Relaxed crystal structures

C12TeF10 (P21), relaxed in r2SCAN+rVV10:
{"group": "P2_1", "cell": {"a": 8.922, "b": 7.414, "c": 9.345, "beta": 106.72}, "sites": [["C", "2a", -0.0087, 0, 0.3025], ["C", "2a", 0.037, 0.342, 0.2075], ["C", "2a", 0.0546, 0.8187, 0.6971], ["C", "2a", 0.0793, 0.6462, 0.6507], ["C", "2a", 0.0837, 0.0269, 0.2078], ["C", "2a", 0.108, 0.1977, 0.1581], ["C", "2a", 0.3974, 0.4158, 0.1585], ["C", "2a", 0.407, 0.1508, 0.636], ["C", "2a", 0.4132, 0.595, 0.1223], ["C", "2a", 0.4224, 0.9728, 0.5965], ["C", "2a", 0.4828, 0.3574, 0.2997], ["C", "2a", 0.4888, 0.2118, 0.7772], ["Te", "2a", 0.2439, 0.2379, 0.0098], ["F", "2a", 0.0312, 0.335, 0.6513], ["F", "2a", 0.0553, 0.5105, 0.1634], ["F", "2a", 0.1206, 0.9607, 0.6513], ["F", "2a", 0.1712, 0.6207, 0.5634], ["F", "2a", 0.1488, 0.8824, 0.1647], ["F", "2a", 0.311, 0.2617, 0.5407], ["F", "2a", 0.3349, 0.6606, 0.9886], ["F", "2a", 0.3428, 0.9121, 0.4622], ["F", "2a", 0.4755, 0.1858, 0.3399], ["F", "2a", 0.4701, 0.3817, 0.8161]]}

K4ZrTe4 (P42/nmc), relaxed in r2SCAN+rVV10:
{"group": "P4_2/nmc", "origin": 2, "cell": {"a": 9.932, "c": 7.55}, "sites": [["K", "8g", 0.25, 0.0253, 0.5837], ["Zr", "2a", 0.75, 0.25, 0.75], ["Te", "8g", 0.25, 0.5232, 0.0449]]}

YAlTeO6 (P-31c), relaxed in r2SCAN+rVV10:
{"group": "P-31c", "cell": {"a": 5.009, "c": 9.744}, "sites": [["Y", "2b", 0, 0, 0], ["Al", "2c", "1/3", "2/3", 0.25], ["Te", "2d", "2/3", "1/3", 0.25], ["O", "12i", 0.0023, 0.3669, 0.1416]]}
